Relaxed surfaces of Fe5Si3 (P63/mcm)

Miller indices refer to the conventional cell with roughly a = 6.7 Å, c = 4.7 Å. A slab's termination, or an adsorbate's site, needn't be the most stable one. Unless it was free, the lattice is the bulk crystal's, which may come from another functional.

A (0001) slab with Si6 beyond the crystal's formula (90 Fe and 60 Si atoms, net moment 6.1 μB), relaxed in r2SCAN:
150
Lattice="11.5052 0 0 0 13.5944 0 0 0 23.4816" pbc="T T F"
Si 3.476 1.984 7.114
Si 8.043 2.046 7.133
Si 0.006 2.759 7.116
Si 2.282 5.399 7.114
Si 9.209 5.427 7.115
Si 5.748 6.162 7.127
Si 3.465 8.794 7.14
Si 0.002 9.553 7.12
Si 2.305 12.195 7.133
Si 7.938 8.976 7.198
Si 9.206 12.213 7.168
Si 5.87 12.837 7.239
Fe 0.006 11.975 7.342
Fe 1.24 0.749 7.384
Fe 10.312 0.739 7.408
Fe 5.762 1.791 7.354
Fe 4.558 4.122 7.404
Fe 6.989 4.174 7.387
Fe 11.5 5.193 7.351
Fe 1.224 7.548 7.383
Fe 10.299 7.544 7.412
Fe 5.731 8.534 7.38
Fe 4.66 10.858 7.466
Fe 7.742 0.037 8.13
Fe 1.956 3.358 8.097
Fe 9.577 3.393 8.105
Fe 3.789 6.745 8.119
Fe 7.701 6.806 8.099
Fe 1.94 10.164 8.108
Fe 9.583 10.181 8.106
Fe 3.849 13.549 8.103
Si 8.032 11.571 9.298
Si 5.771 0.658 9.446
Si 2.331 1.378 9.441
Si 0.002 4.073 9.45
Si 3.437 4.769 9.446
Si 8.07 4.802 9.44
Si 5.731 7.458 9.446
Si 9.151 8.213 9.434
Fe 7.021 9.44 9.447
Si 3.437 11.564 9.438
Si 9.202 1.403 9.459
Fe 0.01 1.702 9.463
Fe 4.405 2.589 9.465
Fe 7.121 2.614 9.462
Fe 5.754 5.096 9.471
Fe 1.356 5.998 9.451
Fe 10.143 6.023 9.466
Si 2.288 8.175 9.452
Fe 11.477 8.505 9.473
Fe 4.354 9.372 9.51
Si 11.499 10.872 9.457
Fe 5.757 11.872 9.488
Fe 1.363 12.803 9.453
Fe 10.153 12.814 9.478
Fe 7.702 0.006 10.564
Fe 1.936 3.401 10.553
Fe 9.568 3.421 10.558
Fe 3.797 6.797 10.559
Fe 7.675 6.822 10.551
Fe 1.92 10.205 10.557
Fe 9.534 10.225 10.55
Fe 3.82 13.591 10.557
Fe 1.352 0.802 11.741
Fe 10.159 0.808 11.741
Fe 5.751 1.729 11.741
Si 3.47 2.041 11.741
Si 8.038 2.052 11.741
Si 0 2.718 11.741
Fe 4.39 4.206 11.741
Fe 7.098 4.208 11.741
Fe 11.493 5.119 11.741
Si 2.266 5.438 11.741
Si 9.21 5.461 11.741
Si 5.743 6.116 11.741
Fe 1.313 7.597 11.741
Fe 10.125 7.621 11.741
Fe 5.729 8.508 11.741
Si 3.441 8.837 11.741
Si 8.006 8.859 11.741
Si 11.479 9.525 11.741
Fe 4.396 11.002 11.741
Fe 7.091 11.008 11.741
Fe 11.498 11.916 11.741
Si 2.278 12.237 11.741
Si 9.211 12.239 11.741
Si 5.758 12.916 11.741
Fe 7.702 0.006 12.917
Fe 1.936 3.401 12.929
Fe 9.568 3.421 12.924
Fe 3.797 6.797 12.922
Fe 7.675 6.822 12.93
Fe 1.92 10.205 12.924
Fe 9.534 10.225 12.931
Fe 3.82 13.591 12.925
Si 5.771 0.658 14.035
Si 2.331 1.378 14.04
Si 9.202 1.403 14.022
Fe 0.01 1.702 14.019
Fe 4.405 2.589 14.016
Fe 7.121 2.614 14.019
Si 0.002 4.073 14.032
Si 3.437 4.769 14.035
Si 8.07 4.802 14.041
Fe 5.754 5.096 14.011
Fe 1.356 5.998 14.031
Fe 10.143 6.023 14.015
Si 5.731 7.458 14.035
Si 2.288 8.175 14.029
Si 9.151 8.213 14.048
Fe 11.477 8.505 14.008
Fe 4.354 9.372 13.972
Fe 7.021 9.44 14.035
Si 11.499 10.872 14.025
Si 3.437 11.564 14.044
Fe 5.757 11.872 13.994
Fe 1.363 12.803 14.029
Fe 10.153 12.814 14.003
Si 8.032 11.571 14.184
Fe 7.742 0.037 15.352
Fe 1.956 3.358 15.385
Fe 9.577 3.393 15.377
Fe 3.789 6.745 15.363
Fe 7.701 6.806 15.383
Fe 1.94 10.164 15.374
Fe 9.583 10.181 15.376
Fe 3.849 13.549 15.379
Fe 4.66 10.858 16.016
Fe 1.24 0.749 16.098
Fe 10.312 0.739 16.074
Fe 5.762 1.791 16.128
Fe 4.558 4.122 16.077
Fe 6.989 4.174 16.094
Fe 11.5 5.193 16.131
Fe 1.224 7.548 16.098
Fe 10.299 7.544 16.069
Fe 5.731 8.534 16.101
Fe 0.006 11.975 16.139
Si 5.87 12.837 16.242
Si 8.043 2.046 16.349
Si 3.465 8.794 16.342
Si 7.938 8.976 16.284
Si 2.305 12.195 16.348
Si 9.206 12.213 16.314
Si 3.476 1.984 16.368
Si 0.006 2.759 16.366
Si 2.282 5.399 16.368
Si 9.209 5.427 16.367
Si 5.748 6.162 16.354
Si 0.002 9.553 16.362

A (0001) slab with Fe4Si8 beyond the crystal's formula (94 Fe and 62 Si atoms, net moment 4.9 μB), relaxed in r2SCAN:
156
Lattice="11.5052 0 0 0 13.5944 0 0 0 28.1523" pbc="T T F"
Si 6.67 2.632 7.734
Fe 7.506 0.262 8.22
Si 9.092 12.227 9.198
Si 5.677 12.923 9.345
Si 2.287 5.369 9.446
Si 9.226 5.418 9.396
Si 8.02 8.84 9.431
Si 11.495 9.539 9.441
Si 3.42 1.897 9.454
Si 8.123 2.074 9.487
Si 11.493 2.73 9.471
Fe 7.13 4.207 9.536
Si 5.794 6.124 9.48
Si 3.449 8.753 9.468
Si 2.256 12.147 9.454
Fe 5.697 1.677 9.622
Fe 7.004 11.005 9.641
Fe 10.225 0.73 9.692
Fe 4.704 3.966 9.734
Fe 0.002 5.173 9.698
Fe 1.197 7.514 9.743
Fe 10.264 7.56 9.713
Fe 5.737 8.561 9.682
Fe 11.402 12.029 9.73
Fe 1.171 0.686 9.751
Fe 4.55 10.875 9.77
Fe 1.967 3.321 10.418
Fe 3.821 6.703 10.43
Fe 7.713 6.808 10.44
Fe 1.923 10.125 10.443
Fe 9.559 10.229 10.402
Fe 7.669 0.015 10.547
Fe 9.597 3.398 10.5
Fe 3.761 13.479 10.462
Si 8.103 4.817 11.716
Fe 10.139 12.782 11.732
Si 5.696 0.59 11.752
Si 2.283 1.325 11.794
Si 9.187 1.385 11.806
Fe 11.491 1.677 11.811
Fe 4.365 2.52 11.808
Fe 6.894 2.71 11.81
Si 0.016 4.045 11.798
Si 3.464 4.718 11.763
Fe 5.787 5.053 11.8
Fe 1.392 5.947 11.795
Fe 10.184 6.02 11.774
Si 5.754 7.436 11.781
Si 2.314 8.125 11.788
Si 9.172 8.2 11.764
Fe 11.495 8.474 11.785
Fe 4.372 9.342 11.812
Fe 7.077 9.412 11.754
Si 11.498 10.833 11.807
Si 3.418 11.519 11.798
Si 8.051 11.583 11.765
Fe 5.736 11.834 11.795
Fe 1.366 12.744 11.808
Fe 7.663 0.017 12.905
Fe 1.941 3.366 12.886
Fe 9.548 3.405 12.894
Fe 3.827 6.748 12.888
Fe 7.697 6.801 12.889
Fe 1.919 10.146 12.895
Fe 9.545 10.202 12.88
Fe 3.791 13.549 12.901
Fe 1.329 0.768 14.076
Fe 10.138 0.798 14.076
Fe 5.739 1.683 14.076
Si 3.458 2.002 14.076
Si 8.017 2.049 14.076
Si 11.502 2.699 14.076
Fe 4.433 4.155 14.076
Fe 7.13 4.205 14.076
Fe 0.011 5.096 14.076
Si 2.301 5.394 14.076
Si 9.235 5.445 14.076
Si 5.766 6.087 14.076
Fe 1.344 7.553 14.076
Fe 10.132 7.599 14.076
Fe 5.747 8.49 14.076
Si 3.46 8.788 14.076
Si 8.021 8.842 14.076
Si 11.485 9.48 14.076
Fe 4.379 10.953 14.076
Fe 7.111 10.996 14.076
Fe 11.486 11.888 14.076
Si 2.258 12.192 14.076
Si 9.214 12.237 14.076
Si 5.728 12.863 14.076
Fe 7.663 0.017 15.247
Fe 1.941 3.366 15.267
Fe 9.548 3.405 15.259
Fe 3.827 6.748 15.265
Fe 7.697 6.801 15.264
Fe 1.919 10.146 15.257
Fe 9.545 10.202 15.272
Fe 3.791 13.549 15.251
Si 9.187 1.385 16.346
Fe 11.491 1.677 16.342
Fe 4.365 2.52 16.344
Fe 6.894 2.71 16.342
Fe 4.372 9.342 16.34
Si 11.498 10.833 16.346
Fe 1.366 12.744 16.345
Si 5.696 0.59 16.401
Si 2.283 1.325 16.359
Si 0.016 4.045 16.355
Si 3.464 4.718 16.39
Si 8.103 4.817 16.436
Fe 5.787 5.053 16.352
Fe 1.392 5.947 16.358
Fe 10.184 6.02 16.379
Si 5.754 7.436 16.372
Si 2.314 8.125 16.365
Si 9.172 8.2 16.388
Fe 11.495 8.474 16.367
Fe 7.077 9.412 16.399
Si 3.418 11.519 16.355
Si 8.051 11.583 16.387
Fe 5.736 11.834 16.358
Fe 10.139 12.782 16.421
Fe 7.669 0.015 17.605
Fe 1.967 3.321 17.735
Fe 9.597 3.398 17.652
Fe 3.821 6.703 17.723
Fe 7.713 6.808 17.712
Fe 1.923 10.125 17.709
Fe 9.559 10.229 17.75
Fe 3.761 13.479 17.691
Fe 1.171 0.686 18.402
Fe 4.704 3.966 18.419
Fe 1.197 7.514 18.41
Fe 10.264 7.56 18.439
Fe 4.55 10.875 18.382
Fe 11.402 12.029 18.422
Fe 10.225 0.73 18.46
Fe 5.697 1.677 18.531
Fe 0.002 5.173 18.454
Fe 5.737 8.561 18.47
Fe 7.004 11.005 18.512
Fe 7.13 4.207 18.616
Si 3.42 1.897 18.698
Si 8.123 2.074 18.665
Si 11.493 2.73 18.681
Si 2.287 5.369 18.706
Si 5.794 6.124 18.672
Si 3.449 8.753 18.684
Si 8.02 8.84 18.721
Si 11.495 9.539 18.711
Si 2.256 12.147 18.699
Si 9.226 5.418 18.757
Si 5.677 12.923 18.807
Si 9.092 12.227 18.954
Fe 7.506 0.262 19.932
Si 6.67 2.632 20.418

A (0001) slab with Si8 beyond the crystal's formula (90 Fe and 62 Si atoms, net moment 2.8 μB), relaxed in r2SCAN:
152
Lattice="6.7972 0 0 0 23.0104 0 0 0 28.1523" pbc="T T F"
Si 0.401 22.435 7.855
Si 4.748 14.993 9.446
Si 0.61 17.273 9.448
Si 4.773 19.565 9.397
Si 1.377 20.768 9.436
Si 1.581 2.348 9.49
Si 4.931 3.481 9.454
Si 1.358 9.204 9.477
Si 4.01 11.524 9.461
Si 1.34 13.798 9.45
Si 4.116 22.99 9.482
Fe 1.789 0.065 9.577
Si 0.858 5.909 9.57
Si 4.55 7.888 9.561
Fe 5.946 21.623 9.583
Fe 5.217 5.74 9.655
Fe 1.571 11.504 9.684
Fe 5.98 12.787 9.708
Fe 2.599 16.031 9.72
Fe 4.976 17.286 9.71
Fe 2.645 18.471 9.742
Fe 6.27 1.063 9.778
Fe 2.898 4.752 9.834
Fe 6.055 10.36 9.761
Fe 0.176 3.826 10.426
Fe 3.397 9.588 10.434
Fe 3.38 13.462 10.44
Fe 6.788 15.334 10.443
Fe 3.601 1.966 10.451
Fe 6.721 7.761 10.461
Fe 0.036 19.225 10.452
Fe 3.401 21.06 10.468
Si 1.994 8.085 11.611
Si 2.797 0.025 11.756
Fe 5.182 0.016 11.823
Fe 0.943 1.428 11.819
Si 5.567 2.307 11.777
Si 2.159 3.476 11.773
Fe 4.351 4.368 11.845
Si 6.25 5.746 11.754
Fe 1.815 5.81 11.847
Si 5.369 9.195 11.778
Fe 0.761 10.16 11.822
Si 2.696 11.518 11.796
Fe 5.058 11.511 11.808
Fe 0.745 12.869 11.782
Si 5.371 13.842 11.781
Si 1.977 14.953 11.78
Fe 4.163 15.938 11.78
Fe 1.69 17.28 11.796
Si 6.127 17.284 11.786
Fe 4.2 18.643 11.791
Si 2.023 19.602 11.796
Si 5.438 20.724 11.752
Fe 0.807 21.73 11.76
Fe 4.102 6.885 11.873
Fe 3.513 1.949 12.894
Fe 0.117 3.836 12.889
Fe 6.778 7.701 12.888
Fe 3.364 9.549 12.884
Fe 3.353 13.459 12.892
Fe 6.757 15.337 12.892
Fe 0.005 19.223 12.888
Fe 3.414 21.096 12.895
Fe 1.726 0.023 14.076
Si 4.148 0.012 14.076
Fe 6.116 1.335 14.076
Si 1.481 2.315 14.076
Si 4.879 3.463 14.076
Fe 2.708 4.445 14.076
Si 0.746 5.779 14.076
Fe 5.154 5.755 14.076
Fe 2.605 7.146 14.076
Si 4.751 8.042 14.076
Si 1.338 9.226 14.076
Fe 5.967 10.166 14.076
Fe 1.65 11.513 14.076
Si 4.043 11.508 14.076
Fe 5.95 12.864 14.076
Si 1.313 13.795 14.076
Si 4.718 14.999 14.076
Fe 2.563 15.912 14.076
Si 0.675 17.277 14.076
Fe 5.078 17.283 14.076
Fe 2.602 18.62 14.076
Si 4.77 19.56 14.076
Si 1.375 20.752 14.076
Fe 6.033 21.664 14.076
Fe 3.513 1.949 15.259
Fe 0.117 3.836 15.263
Fe 6.778 7.701 15.264
Fe 3.364 9.549 15.269
Fe 3.353 13.459 15.26
Fe 6.757 15.337 15.26
Fe 0.005 19.223 15.265
Fe 3.414 21.096 15.257
Fe 5.182 0.016 16.329
Fe 0.943 1.428 16.333
Fe 4.351 4.368 16.307
Fe 1.815 5.81 16.305
Fe 4.102 6.885 16.279
Fe 0.761 10.16 16.33
Fe 5.058 11.511 16.345
Si 2.797 0.025 16.396
Si 5.567 2.307 16.375
Si 2.159 3.476 16.379
Si 6.25 5.746 16.398
Si 5.369 9.195 16.374
Si 2.696 11.518 16.357
Fe 0.745 12.869 16.37
Si 5.371 13.842 16.371
Si 1.977 14.953 16.372
Fe 4.163 15.938 16.373
Fe 1.69 17.28 16.356
Si 6.127 17.284 16.367
Fe 4.2 18.643 16.361
Si 2.023 19.602 16.356
Si 5.438 20.724 16.4
Fe 0.807 21.73 16.392
Si 1.994 8.085 16.541
Fe 3.601 1.966 17.701
Fe 0.176 3.826 17.726
Fe 6.721 7.761 17.691
Fe 3.397 9.588 17.718
Fe 3.38 13.462 17.712
Fe 6.788 15.334 17.709
Fe 0.036 19.225 17.7
Fe 3.401 21.06 17.684
Fe 2.898 4.752 18.318
Fe 6.27 1.063 18.374
Fe 6.055 10.36 18.392
Fe 5.98 12.787 18.445
Fe 2.599 16.031 18.432
Fe 4.976 17.286 18.442
Fe 2.645 18.471 18.41
Fe 5.217 5.74 18.497
Fe 1.571 11.504 18.468
Fe 1.789 0.065 18.575
Si 0.858 5.909 18.582
Si 4.55 7.888 18.591
Fe 5.946 21.623 18.569
Si 1.581 2.348 18.662
Si 4.931 3.481 18.698
Si 1.358 9.204 18.676
Si 4.01 11.524 18.691
Si 1.34 13.798 18.702
Si 4.748 14.993 18.706
Si 0.61 17.273 18.704
Si 1.377 20.768 18.716
Si 4.116 22.99 18.671
Si 4.773 19.565 18.756
Si 0.401 22.435 20.297

A (0001) slab with Fe4Si10 beyond the crystal's formula (94 Fe and 64 Si atoms, net moment 2.3 μB), relaxed in r2SCAN:
158
Lattice="11.5052 0 0 0 13.5944 0 0 0 28.1523" pbc="T T F"
Si 6.583 2.743 7.756
Si 5.727 10.565 7.929
Fe 7.43 0.238 8.235
Si 9.152 12.246 9.211
Si 3.463 1.944 9.447
Si 8.144 2.089 9.432
Si 2.336 5.374 9.445
Si 9.269 5.436 9.414
Si 5.829 6.175 9.428
Si 0.028 9.536 9.423
Si 2.316 12.146 9.405
Si 5.678 12.764 9.417
Si 0.02 2.738 9.468
Fe 7.151 4.238 9.54
Si 8.098 8.862 9.514
Fe 5.757 1.571 9.591
Fe 5.791 8.615 9.565
Si 3.477 8.785 9.55
Fe 7.204 11.021 9.618
Fe 1.196 0.678 9.743
Fe 10.238 0.755 9.673
Fe 0.048 5.176 9.692
Fe 10.302 7.57 9.724
Fe 4.31 10.952 9.652
Fe 11.463 12.032 9.731
Fe 4.717 4.034 9.753
Fe 1.222 7.503 9.753
Fe 1.995 3.337 10.423
Fe 3.859 6.723 10.422
Fe 7.745 6.824 10.433
Fe 9.637 10.245 10.433
Fe 7.697 0.027 10.545
Fe 9.617 3.402 10.487
Fe 1.92 10.133 10.475
Fe 3.785 13.54 10.471
Si 8.128 4.824 11.712
Si 5.788 7.487 11.727
Fe 10.173 12.807 11.724
Si 5.735 0.57 11.762
Si 2.315 1.344 11.79
Si 9.211 1.394 11.799
Fe 0.013 1.685 11.803
Fe 4.419 2.536 11.796
Fe 6.918 2.712 11.79
Si 0.042 4.05 11.795
Si 3.492 4.74 11.773
Fe 5.813 5.085 11.784
Fe 1.418 5.955 11.798
Fe 10.215 6.021 11.786
Si 2.344 8.136 11.802
Si 9.217 8.2 11.783
Fe 0.026 8.495 11.79
Fe 4.409 9.366 11.836
Fe 7.134 9.412 11.812
Si 0.028 10.86 11.823
Si 3.459 11.526 11.771
Si 8.085 11.579 11.753
Fe 5.774 11.783 11.809
Fe 1.399 12.767 11.799
Fe 7.697 0.013 12.906
Fe 1.972 3.376 12.886
Fe 9.573 3.41 12.888
Fe 3.867 6.769 12.886
Fe 7.719 6.811 12.885
Fe 1.953 10.167 12.899
Fe 9.588 10.214 12.886
Fe 3.822 13.555 12.897
Fe 1.361 0.785 14.076
Fe 10.167 0.811 14.076
Fe 5.764 1.689 14.076
Si 3.486 2.012 14.076
Si 8.044 2.057 14.076
Si 0.023 2.708 14.076
Fe 4.465 4.166 14.076
Fe 7.15 4.213 14.076
Fe 0.038 5.102 14.076
Si 2.332 5.408 14.076
Si 9.258 5.449 14.076
Si 5.797 6.11 14.076
Fe 1.373 7.563 14.076
Fe 10.175 7.597 14.076
Fe 5.781 8.51 14.076
Si 3.492 8.803 14.076
Si 8.064 8.845 14.076
Si 0.018 9.493 14.076
Fe 4.401 10.968 14.076
Fe 7.16 11.005 14.076
Fe 0.015 11.904 14.076
Si 2.292 12.208 14.076
Si 9.248 12.247 14.076
Si 5.762 12.869 14.076
Fe 7.697 0.013 15.246
Fe 1.972 3.376 15.267
Fe 9.573 3.41 15.264
Fe 3.867 6.769 15.266
Fe 7.719 6.811 15.267
Fe 1.953 10.167 15.253
Fe 9.588 10.214 15.266
Fe 3.822 13.555 15.256
Fe 0.013 1.685 16.35
Si 2.344 8.136 16.35
Fe 4.409 9.366 16.316
Fe 7.134 9.412 16.34
Si 0.028 10.86 16.329
Fe 5.774 11.783 16.343
Si 5.735 0.57 16.39
Si 2.315 1.344 16.362
Si 9.211 1.394 16.353
Fe 4.419 2.536 16.356
Fe 6.918 2.712 16.362
Si 0.042 4.05 16.357
Si 3.492 4.74 16.379
Si 8.128 4.824 16.44
Fe 5.813 5.085 16.368
Fe 1.418 5.955 16.354
Fe 10.215 6.021 16.366
Si 5.788 7.487 16.426
Si 9.217 8.2 16.37
Fe 0.026 8.495 16.362
Si 3.459 11.526 16.381
Si 8.085 11.579 16.4
Fe 1.399 12.767 16.353
Fe 10.173 12.807 16.428
Fe 7.697 0.027 17.607
Fe 1.995 3.337 17.729
Fe 9.617 3.402 17.666
Fe 3.859 6.723 17.73
Fe 7.745 6.824 17.719
Fe 1.92 10.133 17.677
Fe 9.637 10.245 17.719
Fe 3.785 13.54 17.681
Fe 1.196 0.678 18.409
Fe 4.717 4.034 18.4
Fe 1.222 7.503 18.4
Fe 10.302 7.57 18.429
Fe 11.463 12.032 18.422
Fe 10.238 0.755 18.479
Fe 0.048 5.176 18.461
Fe 4.31 10.952 18.501
Fe 7.204 11.021 18.534
Fe 5.757 1.571 18.561
Fe 7.151 4.238 18.612
Fe 5.791 8.615 18.588
Si 3.477 8.785 18.602
Si 8.098 8.862 18.639
Si 3.463 1.944 18.705
Si 8.144 2.089 18.72
Si 0.02 2.738 18.684
Si 2.336 5.374 18.707
Si 9.269 5.436 18.738
Si 5.829 6.175 18.725
Si 0.028 9.536 18.729
Si 2.316 12.146 18.748
Si 5.678 12.764 18.735
Si 9.152 12.246 18.942
Fe 7.43 0.238 19.918
Si 5.727 10.565 20.223
Si 6.583 2.743 20.396

A (0001) slab with Fe4Si10 beyond the crystal's formula (94 Fe and 64 Si atoms, net moment 2.8 μB), relaxed in r2SCAN:
158
Lattice="6.7972 0 0 0 23.0104 0 0 0 28.1523" pbc="T T F"
Si 1.818 18.513 7.44
Si 4.14 18.171 7.655
Fe 6.467 19.051 8.139
Si 1.327 20.602 9.16
Si 1.425 2.273 9.447
Si 1.45 13.789 9.449
Si 0.665 17.278 9.379
Si 4.077 22.995 9.448
Si 4.809 3.471 9.459
Si 0.673 5.743 9.45
Si 4.844 8.036 9.457
Si 1.452 9.219 9.451
Si 4.093 11.518 9.457
Si 4.9 14.936 9.475
Si 4.681 19.629 9.478
Fe 5.073 17.205 9.586
Fe 2.654 4.492 9.703
Fe 5.058 5.753 9.691
Fe 2.71 6.939 9.749
Fe 6.113 10.299 9.736
Fe 1.678 11.502 9.684
Fe 6.102 12.735 9.717
Fe 2.616 18.593 9.653
Fe 6.026 21.71 9.661
Fe 1.581 22.904 9.719
Fe 6.114 1.166 9.778
Fe 2.798 16.155 9.77
Fe 3.461 1.924 10.43
Fe 0.056 3.792 10.439
Fe 0.089 7.7 10.44
Fe 3.488 9.565 10.438
Fe 3.483 13.472 10.434
Fe 0.132 15.335 10.437
Fe 6.76 19.215 10.521
Fe 3.295 21.134 10.475
Fe 0.753 21.694 11.719
Si 2.741 0.027 11.815
Fe 5.109 0.004 11.795
Fe 0.828 1.379 11.816
Si 5.446 2.327 11.786
Si 2.044 3.44 11.778
Fe 4.224 4.416 11.777
Fe 1.75 5.759 11.792
Si 6.181 5.762 11.78
Fe 4.25 7.12 11.803
Si 2.07 8.081 11.78
Si 5.471 9.193 11.78
Fe 0.859 10.162 11.788
Si 2.793 11.518 11.783
Fe 5.164 11.511 11.794
Fe 0.862 12.889 11.784
Si 5.483 13.823 11.784
Si 2.085 14.963 11.787
Fe 4.264 15.868 11.801
Fe 1.713 17.259 11.823
Si 6.132 17.257 11.752
Fe 4.168 18.585 11.777
Si 1.992 19.564 11.769
Si 5.368 20.702 11.786
Fe 3.423 1.954 12.891
Fe 0.024 3.83 12.89
Fe 0.05 7.698 12.89
Fe 3.449 9.578 12.89
Fe 3.45 13.448 12.89
Fe 0.045 15.335 12.891
Fe 6.769 19.211 12.901
Fe 3.365 21.08 12.892
Fe 1.686 0.011 14.076
Si 4.093 0.007 14.076
Fe 6.005 1.361 14.076
Si 1.376 2.294 14.076
Si 4.785 3.488 14.076
Fe 2.629 4.407 14.076
Si 0.729 5.761 14.076
Fe 5.128 5.767 14.076
Fe 2.643 7.114 14.076
Si 4.807 8.046 14.076
Si 1.409 9.234 14.076
Fe 6.048 10.16 14.076
Fe 1.736 11.516 14.076
Si 4.142 11.515 14.076
Fe 6.058 12.867 14.076
Si 1.413 13.803 14.076
Si 4.804 14.98 14.076
Fe 2.639 15.946 14.076
Si 0.685 17.273 14.076
Fe 5.079 17.259 14.076
Fe 2.571 18.639 14.076
Si 4.728 19.537 14.076
Si 1.333 20.745 14.076
Fe 5.98 21.657 14.076
Fe 3.423 1.954 15.262
Fe 0.024 3.83 15.262
Fe 0.05 7.698 15.262
Fe 3.449 9.578 15.262
Fe 3.45 13.448 15.263
Fe 0.045 15.335 15.261
Fe 6.769 19.211 15.252
Fe 3.365 21.08 15.26
Si 2.741 0.027 16.337
Fe 0.828 1.379 16.337
Fe 4.25 7.12 16.35
Fe 1.713 17.259 16.329
Fe 5.109 0.004 16.358
Si 5.446 2.327 16.367
Si 2.044 3.44 16.374
Fe 4.224 4.416 16.375
Fe 1.75 5.759 16.36
Si 6.181 5.762 16.372
Si 2.07 8.081 16.372
Si 5.471 9.193 16.372
Fe 0.859 10.162 16.364
Si 2.793 11.518 16.369
Fe 5.164 11.511 16.358
Fe 0.862 12.889 16.368
Si 5.483 13.823 16.368
Si 2.085 14.963 16.365
Fe 4.264 15.868 16.352
Si 6.132 17.257 16.401
Fe 4.168 18.585 16.375
Si 1.992 19.564 16.384
Si 5.368 20.702 16.367
Fe 0.753 21.694 16.433
Fe 6.76 19.215 17.632
Fe 3.461 1.924 17.722
Fe 0.056 3.792 17.714
Fe 0.089 7.7 17.713
Fe 3.488 9.565 17.714
Fe 3.483 13.472 17.719
Fe 0.132 15.335 17.716
Fe 3.295 21.134 17.677
Fe 6.114 1.166 18.374
Fe 2.654 4.492 18.449
Fe 2.71 6.939 18.404
Fe 6.113 10.299 18.417
Fe 6.102 12.735 18.436
Fe 2.798 16.155 18.382
Fe 1.581 22.904 18.433
Fe 5.058 5.753 18.461
Fe 1.678 11.502 18.469
Fe 2.616 18.593 18.499
Fe 6.026 21.71 18.491
Fe 5.073 17.205 18.567
Si 1.425 2.273 18.705
Si 4.809 3.471 18.693
Si 0.673 5.743 18.702
Si 4.844 8.036 18.695
Si 1.452 9.219 18.702
Si 4.093 11.518 18.696
Si 1.45 13.789 18.703
Si 4.9 14.936 18.677
Si 4.681 19.629 18.674
Si 4.077 22.995 18.705
Si 0.665 17.278 18.774
Si 1.327 20.602 18.993
Fe 6.467 19.051 20.014
Si 4.14 18.171 20.498
Si 1.818 18.513 20.712

A (0001) slab (40 Fe and 24 Si atoms), relaxed in r2SCAN:
64
Lattice="6.7972 0 0 0 11.5052 0 0 0 23.4816" pbc="T T F"
Fe 0.008 3.856 7.127
Fe 3.407 9.608 7.127
Si 5.379 2.31 8.123
Si 2.053 3.409 8.117
Si 1.98 8.062 8.123
Si 5.451 9.161 8.117
Si 2.767 0.061 8.171
Si 6.166 5.813 8.171
Fe 0.745 1.262 8.528
Fe 4.202 4.503 8.473
Fe 1.806 5.741 8.479
Fe 4.144 7.014 8.528
Fe 0.804 10.256 8.473
Fe 5.205 11.494 8.479
Fe 3.387 1.952 9.259
Fe 6.785 7.705 9.259
Fe 6.793 3.815 9.42
Fe 3.394 9.567 9.42
Fe 1.688 0.011 10.595
Fe 5.985 1.356 10.56
Si 1.379 2.309 10.623
Si 4.775 3.453 10.597
Fe 2.609 4.388 10.558
Si 0.663 5.749 10.599
Fe 5.087 5.763 10.595
Fe 2.586 7.109 10.56
Si 4.778 8.062 10.623
Si 1.376 9.205 10.597
Fe 6.008 10.14 10.558
Si 4.062 11.501 10.599
Fe 3.41 1.94 11.687
Fe 0.012 7.692 11.687
Fe 6.785 3.813 11.795
Fe 3.387 9.565 11.795
Si 2.735 0.004 12.883
Fe 0.789 1.365 12.924
Si 5.421 2.3 12.885
Si 2.02 3.443 12.858
Fe 4.211 4.396 12.921
Fe 1.711 5.742 12.887
Si 6.134 5.757 12.883
Fe 4.188 7.118 12.924
Si 2.022 8.053 12.885
Si 5.418 9.196 12.858
Fe 0.813 10.149 12.921
Fe 5.109 11.494 12.887
Fe 3.403 1.938 14.061
Fe 0.004 7.691 14.061
Fe 0.012 3.801 14.222
Fe 3.41 9.553 14.222
Fe 1.593 0.011 15.003
Fe 5.993 1.249 15.008
Fe 2.653 4.491 14.953
Fe 4.991 5.764 15.003
Fe 2.595 7.002 15.008
Fe 6.052 10.244 14.953
Si 0.631 5.692 15.311
Si 4.03 11.444 15.311
Si 1.346 2.344 15.364
Si 4.817 3.443 15.358
Si 4.745 8.097 15.364
Si 1.419 9.195 15.358
Fe 3.39 1.897 16.355
Fe 6.789 7.649 16.355

A (0001) slab with H added as an adsorbate (40 Fe, 1 H and 24 Si atoms, net moment 1.1 μB), relaxed in r2SCAN with the first 34 atoms held:
65
Lattice="6.7972 0 0 0 11.5052 0 0 0 23.4816" pbc="T T F"
Fe 0.008 3.856 5.877
Fe 3.407 9.608 5.877
Si 2.767 0.061 6.921
Si 5.379 2.31 6.873
Si 2.053 3.409 6.867
Si 6.166 5.813 6.921
Si 1.98 8.062 6.873
Si 5.451 9.161 6.867
Fe 4.202 4.503 7.223
Fe 1.806 5.741 7.229
Fe 0.804 10.256 7.223
Fe 5.205 11.494 7.229
Fe 0.745 1.262 7.278
Fe 4.144 7.014 7.278
Fe 3.387 1.952 8.009
Fe 6.785 7.705 8.009
Fe 6.793 3.815 8.17
Fe 3.394 9.567 8.17
Fe 1.688 0.011 9.345
Fe 5.985 1.356 9.31
Si 4.775 3.453 9.347
Fe 2.609 4.388 9.308
Si 0.663 5.749 9.349
Fe 5.087 5.763 9.345
Fe 2.586 7.109 9.31
Si 1.376 9.205 9.347
Fe 6.008 10.14 9.308
Si 4.062 11.501 9.349
Si 1.379 2.309 9.373
Si 4.778 8.062 9.373
Fe 3.41 1.94 10.437
Fe 0.012 7.692 10.437
Fe 6.785 3.813 10.545
Fe 3.387 9.565 10.545
Fe 0.792 1.368 11.622
Si 5.431 2.285 11.644
Si 2.024 3.444 11.602
Fe 1.712 5.741 11.639
Si 6.14 5.755 11.623
Si 2.025 8.054 11.629
Si 5.423 9.217 11.636
Fe 0.807 10.147 11.628
Fe 5.091 11.498 11.627
Fe 4.223 4.387 11.67
Fe 4.198 7.119 11.688
Si 2.709 11.502 11.655
Fe 3.407 1.937 12.807
Fe 6.793 7.689 12.807
Fe 0.003 3.794 12.975
Fe 3.399 9.544 12.977
Fe 2.662 4.497 13.694
Fe 4.972 5.759 13.723
Fe 1.59 0.031 13.832
Fe 6.021 1.199 13.759
Fe 2.59 7.01 13.766
Fe 5.991 10.212 13.784
Si 1.377 2.357 14.048
Si 1.393 9.205 14.034
Si 3.988 11.45 14.029
Si 4.822 3.428 14.125
Si 0.628 5.69 14.054
Si 4.744 8.097 14.142
H 0.045 11.441 14.679
Fe 3.379 1.895 15.099
Fe 0.018 7.66 15.11
